Relaxed structures from a DFT study of the aqueous oxidation of the Ge-Ge bond of GeH2(GeH3)-GeH3 (a cluster model of germanium) by HO2⁻; 3 further explicit waters, one-step oxidation

They can include metastable forms and fragments. Learned potentials proposed many of the starting structures.

The reactants' complex (3 Ge, 15 H and 5 O atoms, charge -1, singlet), relaxed in B3LYP-D4 in a continuum of water:
23
pbc="F F F"
Ge 1.451 2.007 0.887
Ge -0.975 2.223 0.808
Ge -2.039 1.052 -1.043
O 1.859 -1.923 0.566
O 0.565 -1.512 0.019
O 1.25 -0.426 -2.275
O -0.983 -1.439 2.146
O -0.429 -3.733 -0.993
H 1.881 0.737 1.651
H 2.073 3.217 1.621
H 2.061 1.954 -0.528
H -1.327 3.726 0.697
H -1.567 1.727 2.149
H -1.886 -0.475 -0.931
H -3.549 1.384 -1.067
H -1.433 1.513 -2.384
H 0.974 -0.821 -1.389
H 1.488 0.489 -2.065
H 2.203 -1.092 0.937
H -1.1 -0.506 2.377
H -0.397 -1.431 1.326
H -0.032 -2.887 -0.616
H -0.088 -3.784 -1.897

The products' complex (3 Ge, 15 H and 5 O atoms, charge -1, singlet), relaxed in B3LYP-D4 in a continuum of water:
23
pbc="F F F"
Ge 1.599 0.481 2.525
Ge 1.399 1.927 0.571
Ge 0.048 -2.561 0.079
O -0.515 -0.981 -0.497
O 1.179 0.907 -0.917
O -2.111 0.404 1.044
O -0.512 1.761 -2.936
O -1.904 -0.68 -2.66
H 2.385 -0.793 2.158
H 2.352 1.214 3.655
H 0.215 0.064 3.061
H 0.202 2.902 0.668
H 2.687 2.729 0.29
H -0.637 -3.692 -0.731
H -0.3 -2.735 1.579
H 1.583 -2.674 -0.097
H 0.539 0.128 -0.732
H -1.572 0.667 1.804
H -1.486 -0.149 0.474
H 0.143 1.565 -2.224
H -1.083 0.96 -2.929
H -1.383 -0.856 -1.801
H -2.827 -0.588 -2.382
